Relaxed crystal structures

CaY3Ir8 (R3m), relaxed in r2SCAN:
{"group": "R3m", "cell": {"a": 5.328, "c": 26.112}, "sites": [["Ca", "3a", 0, 0, 0], ["Y", "3a", 0, 0, 0.1237], ["Y", "3a", 0, 0, 0.5009], ["Y", "3a", 0, 0, 0.6272], ["Ir", "3a", 0, 0, 0.3131], ["Ir", "3a", 0, 0, 0.8129], ["Ir", "9b", 0.1661, 0.8339, 0.3968], ["Ir", "9b", 0.1671, 0.8329, 0.8958]]}

Ca5Ir (Pnma), relaxed in r2SCAN:
{"group": "Pnma", "cell": {"a": 7.621, "b": 15.756, "c": 6.798}, "sites": [["Ca", "4c", 0.091, 0.25, 0.1561], ["Ca", "8d", 0.034, 0.6463, 0.3215], ["Ca", "8d", 0.1943, 0.5667, 0.8586], ["Ir", "4c", 0.2602, 0.25, 0.5341]]}

Ca13Ir2 (P-1), relaxed in r2SCAN:
{"group": "P-1", "cell": {"a": 6.871, "b": 8.871, "c": 10.504, "alpha": 65.16, "beta": 83.82, "gamma": 82.57}, "sites": [["Ca", "1a", 0, 0, 0], ["Ca", "2i", 0.0824, 0.8507, 0.694], ["Ca", "2i", 0.1453, 0.697, 0.3824], ["Ca", "2i", 0.2309, 0.538, 0.0773], ["Ca", "2i", 0.305, 0.3803, 0.7688], ["Ca", "2i", 0.3782, 0.2287, 0.4678], ["Ca", "2i", 0.467, 0.0728, 0.1562], ["Ir", "2i", 0.1932, 0.115, 0.7319]]}

YIr (Pm-3m), relaxed in revTPSS:
{"group": "Pm-3m", "cell": {"a": 3.396}, "sites": [["Y", "1a", 0, 0, 0], ["Ir", "1b", 0.5, 0.5, 0.5]]}
